Relaxed structures: P4/mbm Hf3Ge2(110) on Pm-3m CuAu3(111)

3 cells of Hf3Ge2(110) on 4 of CuAu3(111), with [1-10] along [1-21]; the film is strained by +2.3% and −2.3% in the plane and +0.3% along its normal. The learned potential PET-MAD placed the film on the substrate, for up to three pairs of terminations. DFT then relaxed up to 6 Å on each side of the interface, with the rest of the substrate held and the rest of the film rigid, and the same atoms of each slab alone.

The interface (60 Au, 20 Cu, 36 Ge and 54 Hf atoms), relaxed in r2SCAN+rVV10:
170
Lattice="0 9.7949 0 -11.3102 0 0 0 0 38.4" pbc="T T F"
Au -9.912 0.812 6.823
Au -7.05 0.805 6.823
Au -4.257 0.812 6.823
Au -1.395 0.805 6.823
Au -8.477 3.287 6.823
Au -2.822 3.287 6.823
Au -9.878 5.702 6.823
Au -7.085 5.709 6.823
Au -4.223 5.702 6.823
Au -1.429 5.709 6.823
Au -11.305 8.184 6.823
Au -5.65 8.184 6.823
Cu -11.308 3.27 7.001
Cu -5.653 3.27 7.001
Cu -8.481 8.167 7.001
Cu -2.826 8.167 7.001
Au -8.483 0.01 9.203
Cu -5.661 0.004 9.175
Au -2.828 0.01 9.203
Cu -0.006 0.004 9.175
Au -9.888 2.447 9.201
Au -7.075 2.446 9.202
Au -4.233 2.447 9.201
Au -1.42 2.446 9.202
Cu -8.489 4.901 9.175
Au -5.656 4.907 9.203
Cu -2.833 4.901 9.175
Au -0.001 4.907 9.203
Au -9.903 7.343 9.202
Au -7.06 7.344 9.201
Au -4.248 7.343 9.202
Au -1.405 7.344 9.201
Cu -8.483 1.633 11.501
Au -5.655 1.633 11.501
Cu -2.828 1.633 11.501
Au 0 1.633 11.501
Au -9.896 4.081 11.501
Au -7.069 4.081 11.501
Au -4.241 4.081 11.501
Au -1.414 4.081 11.501
Au -8.483 6.53 11.501
Cu -5.655 6.53 11.501
Au -2.828 6.53 11.501
Cu 0 6.53 11.501
Au -9.896 8.979 11.501
Au -7.069 8.979 11.501
Au -4.241 8.979 11.501
Au -1.414 8.979 11.501
Au -4.246 5.694 13.735
Au -1.385 5.659 13.739
Cu -2.847 8.187 13.722
Au -4.229 0.799 13.846
Au -1.452 0.808 13.837
Cu -11.306 3.221 13.787
Au -8.482 3.221 13.767
Cu -5.668 3.216 13.76
Au -9.87 5.765 13.824
Au -7.089 5.766 13.814
Au -11.226 8.149 13.779
Cu -8.489 8.191 13.81
Au -5.756 8.156 13.778
Au -9.899 0.811 13.879
Au -7.086 0.81 13.899
Au -2.838 3.242 13.881
Cu -8.471 4.764 15.858
Au -5.671 4.794 15.949
Au -1.483 7.344 15.871
Au -4.253 7.36 15.909
Au -11.262 4.822 16.005
Cu -5.567 9.776 16.011
Cu -0.142 9.773 15.973
Au -9.885 2.492 16.247
Au -4.295 2.353 16.257
Au -1.391 2.374 16.282
Au -7.105 2.5 16.282
Au -8.528 9.676 16.27
Au -2.843 9.645 16.407
Au -10.393 7.778 17.238
Au -6.687 7.781 17.249
Cu -2.892 4.243 17.519
Ge -8.542 6.002 17.783
Ge -4.703 5.967 17.933
Ge -1.101 5.966 17.915
Hf -10.407 0.893 18.336
Hf -6.699 0.872 18.359
Hf -2.88 1.471 18.512
Hf -8.544 3.499 18.808
Hf -5.202 3.517 18.834
Hf -4.467 8.53 18.841
Hf -1.293 8.527 18.849
Hf -0.592 3.53 18.862
Hf -8.555 8.44 19.125
Hf -10.419 6.058 19.845
Hf -2.887 5.961 19.89
Hf -6.676 6.056 19.856
Ge -4.825 1.125 20.244
Ge -8.555 1.119 20.252
Ge -0.949 1.125 20.251
Hf -10.384 2.772 21.531
Hf -6.71 2.769 21.524
Hf -2.891 2.813 21.497
Ge -8.547 4.728 21.468
Ge -4.819 4.699 21.479
Ge -0.964 4.701 21.485
Ge -4.753 7.305 21.477
Ge -1.027 7.304 21.479
Hf -10.44 9.22 21.524
Hf -6.656 9.219 21.518
Hf -2.889 9.284 21.501
Ge -8.548 7.283 21.567
Ge -8.546 1.095 22.843
Ge -4.778 1.117 22.828
Ge -1.006 1.118 22.832
Hf -10.432 6.006 23.238
Hf -6.662 6.006 23.238
Hf -2.891 6.006 23.238
Hf -8.546 3.557 24.026
Hf -4.776 3.557 24.026
Hf -1.006 3.557 24.026
Hf -8.546 8.455 24.026
Hf -4.776 8.455 24.026
Hf -1.006 8.455 24.026
Hf -10.432 1.109 24.813
Hf -6.662 1.109 24.813
Hf -2.892 1.109 24.813
Ge -8.547 6.006 25.232
Ge -4.777 6.006 25.232
Ge -1.006 6.006 25.232
Ge -8.547 2.383 26.539
Ge -4.777 2.383 26.539
Ge -1.007 2.383 26.539
Hf -10.432 4.329 26.54
Hf -6.662 4.329 26.54
Hf -2.891 4.329 26.54
Hf -10.432 7.683 26.539
Hf -6.662 7.683 26.539
Hf -2.891 7.683 26.539
Ge -8.547 9.629 26.539
Ge -4.777 9.629 26.539
Ge -1.006 9.629 26.539
Ge -8.547 6.006 27.874
Ge -4.777 6.006 27.874
Ge -1.006 6.006 27.874
Hf -10.434 1.11 28.295
Hf -6.663 1.11 28.295
Hf -2.893 1.11 28.295
Hf -8.55 3.542 29.025
Hf -4.78 3.542 29.025
Hf -1.01 3.542 29.025
Hf -8.549 8.469 29.026
Hf -4.779 8.469 29.026
Hf -1.008 8.469 29.026
Hf -10.435 6.003 29.958
Hf -6.665 6.003 29.958
Hf -2.895 6.003 29.958
Ge -8.55 1.106 30.412
Ge -4.78 1.106 30.412
Ge -1.01 1.106 30.412
Hf -10.436 2.891 31.332
Hf -6.666 2.891 31.332
Hf -2.896 2.891 31.332
Hf -10.437 9.116 31.332
Hf -6.667 9.116 31.332
Hf -2.897 9.116 31.332
Ge -8.551 4.741 31.605
Ge -4.781 4.741 31.605
Ge -1.011 4.741 31.605
Ge -8.551 7.267 31.605
Ge -4.781 7.267 31.605
Ge -1.011 7.267 31.605

The strained slab of P4/mbm Hf3Ge2(110) alone (36 Ge and 54 Hf atoms), relaxed in r2SCAN+rVV10:
90
Lattice="0 9.7949 0 -11.3102 0 0 0 0 26.88" pbc="T T F"
Ge -8.554 5.995 6.521
Ge -4.784 5.995 6.521
Ge -1.014 5.995 6.521
Hf -10.439 1.098 7.05
Hf -6.669 1.098 7.05
Hf -2.899 1.098 7.05
Hf -8.554 3.547 7.672
Hf -4.784 3.547 7.672
Hf -1.014 3.547 7.672
Hf -8.554 8.444 7.672
Hf -4.784 8.444 7.672
Hf -1.014 8.444 7.672
Hf -10.439 5.995 8.539
Hf -6.669 5.995 8.539
Hf -2.898 5.995 8.539
Ge -8.554 1.098 8.931
Ge -4.784 1.098 8.931
Ge -1.014 1.098 8.931
Hf -10.439 2.773 10.213
Hf -6.669 2.773 10.213
Hf -2.899 2.773 10.213
Ge -8.554 4.702 10.23
Ge -4.784 4.702 10.23
Ge -1.014 4.702 10.23
Ge -8.554 7.288 10.23
Ge -4.784 7.288 10.23
Ge -1.014 7.288 10.23
Hf -10.439 9.217 10.213
Hf -6.669 9.217 10.213
Hf -2.899 9.217 10.213
Ge -8.554 1.098 11.536
Ge -4.784 1.098 11.536
Ge -1.014 1.098 11.536
Hf -10.439 5.995 11.959
Hf -6.669 5.995 11.959
Hf -2.899 5.995 11.959
Hf -8.553 3.546 12.747
Hf -4.783 3.546 12.747
Hf -1.013 3.546 12.747
Hf -8.553 8.444 12.747
Hf -4.783 8.444 12.747
Hf -1.013 8.444 12.747
Hf -10.439 1.098 13.535
Hf -6.669 1.098 13.535
Hf -2.899 1.098 13.535
Ge -8.554 5.995 13.954
Ge -4.784 5.995 13.954
Ge -1.014 5.995 13.954
Ge -8.554 2.372 15.26
Ge -4.784 2.372 15.26
Ge -1.014 2.372 15.26
Hf -10.439 4.318 15.261
Hf -6.669 4.318 15.261
Hf -2.898 4.318 15.261
Hf -10.439 7.672 15.261
Hf -6.669 7.672 15.261
Hf -2.899 7.672 15.261
Ge -8.554 9.618 15.26
Ge -4.784 9.618 15.26
Ge -1.014 9.618 15.26
Ge -8.554 5.995 16.595
Ge -4.784 5.995 16.595
Ge -1.014 5.995 16.595
Hf -10.441 1.099 17.016
Hf -6.67 1.099 17.016
Hf -2.9 1.099 17.016
Hf -8.558 3.531 17.747
Hf -4.787 3.531 17.747
Hf -1.018 3.531 17.747
Hf -8.556 8.458 17.748
Hf -4.786 8.458 17.748
Hf -1.016 8.458 17.748
Hf -10.442 5.992 18.68
Hf -6.672 5.992 18.68
Hf -2.902 5.992 18.68
Ge -8.557 1.095 19.133
Ge -4.787 1.095 19.133
Ge -1.017 1.095 19.133
Hf -10.443 2.88 20.054
Hf -6.673 2.88 20.054
Hf -2.903 2.88 20.054
Hf -10.444 9.105 20.053
Hf -6.674 9.105 20.053
Hf -2.904 9.105 20.053
Ge -8.559 4.73 20.327
Ge -4.788 4.73 20.327
Ge -1.018 4.73 20.327
Ge -8.558 7.256 20.326
Ge -4.788 7.256 20.326
Ge -1.018 7.256 20.326

The interface (60 Au, 20 Cu, 36 Ge and 54 Hf atoms), relaxed in r2SCAN+rVV10:
170
Lattice="0 9.7949 0 -11.3102 0 0 0 0 38.4" pbc="T T F"
Au -9.912 0.812 6.582
Au -7.05 0.805 6.581
Au -4.257 0.812 6.582
Au -1.395 0.805 6.581
Au -8.477 3.287 6.581
Au -2.822 3.287 6.581
Au -9.878 5.702 6.581
Au -7.085 5.709 6.582
Au -4.223 5.702 6.581
Au -1.429 5.709 6.582
Au -11.305 8.184 6.581
Au -5.65 8.184 6.581
Cu -11.308 3.27 6.759
Cu -5.653 3.27 6.759
Cu -8.481 8.167 6.759
Cu -2.826 8.167 6.759
Cu -5.661 0.004 8.933
Cu -0.006 0.004 8.933
Cu -8.489 4.901 8.933
Cu -2.833 4.901 8.933
Au -8.483 0.01 8.961
Au -2.828 0.01 8.961
Au -9.888 2.447 8.959
Au -7.075 2.446 8.96
Au -4.233 2.447 8.959
Au -1.42 2.446 8.96
Au -5.656 4.907 8.961
Au -0.001 4.907 8.961
Au -9.903 7.343 8.96
Au -7.06 7.344 8.959
Au -4.248 7.343 8.96
Au -1.405 7.344 8.959
Cu -8.483 1.633 11.259
Au -5.655 1.633 11.259
Cu -2.828 1.633 11.259
Au 0 1.633 11.259
Au -9.896 4.081 11.259
Au -7.069 4.081 11.259
Au -4.241 4.081 11.259
Au -1.414 4.081 11.259
Au -8.483 6.53 11.259
Cu -5.655 6.53 11.259
Au -2.828 6.53 11.259
Cu 0 6.53 11.259
Au -9.896 8.979 11.259
Au -7.069 8.979 11.259
Au -4.241 8.979 11.259
Au -1.414 8.979 11.259
Au -7.076 0.909 13.503
Au -4.228 0.857 13.538
Cu -5.641 3.239 13.489
Au -4.235 5.731 13.543
Au -7.071 5.769 13.472
Cu -8.512 8.14 13.514
Au -9.909 0.847 13.554
Au -1.423 0.784 13.606
Au -8.475 3.276 13.632
Au -2.824 3.259 13.587
Cu -0.005 3.267 13.568
Au -9.913 5.716 13.573
Au -1.416 5.694 13.646
Cu -2.804 8.134 13.588
Au -0.009 8.143 13.595
Au -5.63 8.18 13.557
Cu -5.726 0.014 15.632
Au -5.769 4.736 15.66
Cu -8.423 4.915 15.72
Au -8.393 9.709 15.717
Au -1.431 2.421 15.927
Au -11.232 4.829 15.918
Cu -2.912 4.843 15.865
Au -7.045 7.292 15.879
Cu -11.265 9.773 15.89
Au -2.985 9.751 15.891
Au -9.908 2.36 16.001
Au -4.307 2.419 16.048
Au -4.274 7.24 15.951
Au -9.838 7.335 15.975
Au -1.43 7.375 15.985
Au -7.135 2.381 16.508
Ge -7.231 5.927 18.115
Ge -3.362 5.953 18.122
Ge -10.992 8.581 18.122
Ge -7.171 8.605 18.138
Hf -9.112 0.746 18.246
Hf -5.268 0.749 18.219
Hf -1.513 0.744 18.216
Hf -9.124 3.999 18.213
Hf -1.516 4.014 18.224
Ge -10.968 6 18.216
Ge -3.399 8.562 18.193
Hf -5.267 4.009 18.263
Ge -10.975 2.373 19.433
Ge -7.192 2.376 19.406
Ge -3.389 2.376 19.417
Hf -5.306 7.242 19.742
Hf -9.071 7.296 19.771
Hf -1.532 7.276 19.798
Hf -7.206 4.823 20.636
Hf -7.177 9.724 20.636
Hf -10.951 4.821 20.666
Hf -3.401 4.828 20.657
Hf -10.969 9.715 20.657
Hf -3.415 9.725 20.653
Hf -9.075 2.372 21.435
Hf -5.296 2.378 21.426
Hf -1.531 2.374 21.466
Ge -10.95 7.272 21.841
Ge -7.18 7.273 21.826
Ge -3.432 7.275 21.833
Ge -10.957 1.1 23.149
Ge -7.186 1.1 23.149
Ge -3.417 1.1 23.149
Ge -10.957 3.649 23.149
Ge -7.187 3.649 23.149
Ge -3.417 3.649 23.149
Hf -9.072 5.595 23.15
Hf -5.301 5.595 23.15
Hf -1.531 5.595 23.15
Hf -9.072 8.95 23.149
Hf -5.302 8.95 23.149
Hf -1.532 8.95 23.149
Ge -10.957 7.272 24.457
Ge -7.187 7.272 24.457
Ge -3.417 7.272 24.457
Hf -9.072 2.375 24.875
Hf -5.301 2.375 24.875
Hf -1.531 2.375 24.875
Hf -10.956 4.824 25.663
Hf -7.186 4.824 25.663
Hf -3.416 4.824 25.663
Hf -10.956 9.721 25.663
Hf -7.186 9.721 25.663
Hf -3.416 9.721 25.663
Hf -9.072 7.272 26.45
Hf -5.302 7.272 26.45
Hf -1.532 7.272 26.45
Ge -10.957 2.374 26.861
Ge -7.187 2.374 26.861
Ge -3.417 2.374 26.861
Hf -9.072 0.697 28.166
Hf -5.302 0.697 28.166
Hf -1.532 0.697 28.166
Hf -9.073 4.056 28.164
Hf -5.303 4.056 28.164
Hf -1.533 4.056 28.164
Ge -10.958 5.983 28.174
Ge -7.188 5.983 28.174
Ge -3.417 5.983 28.174
Ge -10.956 8.562 28.175
Ge -7.186 8.562 28.175
Ge -3.416 8.562 28.175
Ge -10.958 2.375 29.437
Ge -7.188 2.375 29.437
Ge -3.418 2.375 29.437
Hf -9.073 7.274 29.845
Hf -5.303 7.274 29.845
Hf -1.533 7.274 29.845
Hf -10.955 4.817 30.759
Hf -7.185 4.817 30.759
Hf -3.415 4.817 30.759
Hf -10.962 9.723 30.76
Hf -7.192 9.723 30.76
Hf -3.422 9.723 30.76
Hf -9.076 2.374 31.302
Hf -5.306 2.374 31.302
Hf -1.536 2.374 31.302
Ge -10.961 7.272 31.857
Ge -7.191 7.272 31.857
Ge -3.421 7.272 31.857

The strained slab of P4/mbm Hf3Ge2(110) alone (36 Ge and 54 Hf atoms), relaxed in r2SCAN+rVV10:
90
Lattice="0 9.7949 0 -11.3102 0 0 0 0 26.88" pbc="T T F"
Ge -10.963 6.003 6.537
Ge -7.193 6.003 6.538
Ge -3.423 6.003 6.538
Ge -10.963 8.556 6.537
Ge -7.193 8.556 6.537
Ge -3.423 8.556 6.538
Hf -9.078 0.605 6.805
Hf -5.308 0.605 6.805
Hf -1.538 0.605 6.805
Hf -9.078 4.159 6.805
Hf -5.308 4.159 6.805
Hf -1.538 4.159 6.805
Ge -10.963 2.382 7.743
Ge -7.193 2.382 7.743
Ge -3.423 2.382 7.743
Hf -9.078 7.28 8.201
Hf -5.308 7.28 8.201
Hf -1.538 7.279 8.201
Hf -10.963 4.83 9.133
Hf -7.192 4.83 9.133
Hf -3.423 4.83 9.133
Hf -10.962 9.729 9.133
Hf -7.193 9.729 9.133
Hf -3.423 9.729 9.133
Hf -9.078 2.382 9.887
Hf -5.308 2.382 9.887
Hf -1.538 2.381 9.887
Ge -10.963 7.279 10.292
Ge -7.193 7.279 10.292
Ge -3.423 7.279 10.292
Ge -10.962 1.107 11.62
Ge -7.192 1.107 11.62
Ge -3.422 1.107 11.62
Ge -10.963 3.657 11.62
Ge -7.192 3.657 11.62
Ge -3.422 3.657 11.62
Hf -9.077 5.602 11.621
Hf -5.307 5.602 11.621
Hf -1.537 5.602 11.621
Hf -9.077 8.957 11.621
Hf -5.307 8.957 11.621
Hf -1.537 8.957 11.621
Ge -10.962 7.28 12.928
Ge -7.192 7.28 12.928
Ge -3.422 7.28 12.928
Hf -9.077 2.382 13.346
Hf -5.307 2.382 13.346
Hf -1.537 2.382 13.346
Hf -10.962 4.831 14.134
Hf -7.192 4.831 14.134
Hf -3.422 4.831 14.134
Hf -10.962 9.729 14.134
Hf -7.192 9.729 14.134
Hf -3.422 9.729 14.134
Hf -9.077 7.28 14.922
Hf -5.307 7.28 14.922
Hf -1.537 7.28 14.922
Ge -10.962 2.382 15.332
Ge -7.192 2.382 15.332
Ge -3.422 2.382 15.332
Hf -9.077 0.705 16.638
Hf -5.307 0.705 16.638
Hf -1.537 0.705 16.638
Hf -9.079 4.063 16.636
Hf -5.308 4.063 16.636
Hf -1.538 4.063 16.636
Ge -10.963 5.99 16.646
Ge -7.193 5.99 16.646
Ge -3.423 5.99 16.646
Ge -10.962 8.569 16.646
Ge -7.191 8.569 16.646
Ge -3.421 8.569 16.646
Ge -10.964 2.382 17.908
Ge -7.194 2.382 17.908
Ge -3.424 2.382 17.908
Hf -9.079 7.281 18.317
Hf -5.309 7.281 18.317
Hf -1.539 7.281 18.317
Hf -10.96 4.825 19.231
Hf -7.19 4.825 19.231
Hf -3.42 4.825 19.231
Hf -10.967 9.731 19.231
Hf -7.197 9.731 19.231
Hf -3.427 9.731 19.231
Hf -9.081 2.381 19.774
Hf -5.311 2.381 19.774
Hf -1.541 2.381 19.774
Ge -10.966 7.279 20.328
Ge -7.196 7.279 20.328
Ge -3.426 7.279 20.328
